Relaxed point defects in ZrPd2Cu (I4/mmm)

Each is one defect in a periodic cell, named by the atoms that it adds and removes. Nearby atoms may have rearranged, and its site needn't be the most stable one. Unless it was free, the lattice is the bulk crystal's, which may come from another functional.

One Cu vacancy (Cu11Pd24Zr12), relaxed in r2SCAN:
47
Lattice="-5.9627 -5.9627 -3.9222 5.9627 -5.9627 -3.9222 3.9751 -3.9751 7.8443" pbc="T T T"
Pd 0.002 -9.947 -5.914
Zr -1.931 -9.992 -3.919
Zr 1.932 -9.99 -3.92
Cu 0.001 -7.966 -3.913
Cu 3.95 -7.975 -3.942
Zr -1.981 -5.967 -3.923
Zr 1.985 -5.972 -3.92
Pd 3.969 -9.93 -1.963
Pd -1.993 -7.958 -1.96
Pd 1.994 -7.959 -1.959
Pd 5.962 -7.95 -1.996
Pd -3.98 -5.967 -1.995
Pd 0 -5.967 -1.955
Pd 3.98 -5.97 -1.99
Pd -2 -3.983 -1.956
Pd 1.982 -11.918 -1.932
Pd 0 -9.938 -1.926
Pd 2 -3.986 -1.95
Zr 0.003 -11.919 0.015
Zr 3.978 -11.917 -0.002
Cu 2.013 -9.913 0.02
Cu 5.962 -9.922 -0.01
Zr 0 -7.948 0.003
Zr 4.031 -7.898 -0.002
Zr 7.894 -7.896 -0.003
Cu -2.004 -5.962 -0.006
Cu 2.004 -5.963 0.006
Zr 0 -3.978 -0.003
Cu 2.012 -2.013 -0.02
Pd -2 -7.939 1.95
Pd 2.002 -11.932 1.971
Pd 5.956 -11.935 1.963
Pd 0.007 -9.932 1.963
Pd 3.982 -9.928 1.96
Pd 7.936 -9.931 1.951
Pd 2 -7.943 1.956
Pd 5.961 -7.941 1.992
Pd 0 -5.958 1.955
Pd 3.98 -5.959 1.995
Pd 1.993 -3.968 1.96
Cu 3.972 -7.954 3.945
Cu 7.95 -7.95 3.922
Cu 0.003 -7.947 3.899
Zr 1.981 -5.958 3.923
Cu 3.95 -3.95 3.942
Pd 3.968 -5.969 5.881
Zr 3.972 -3.981 7.829
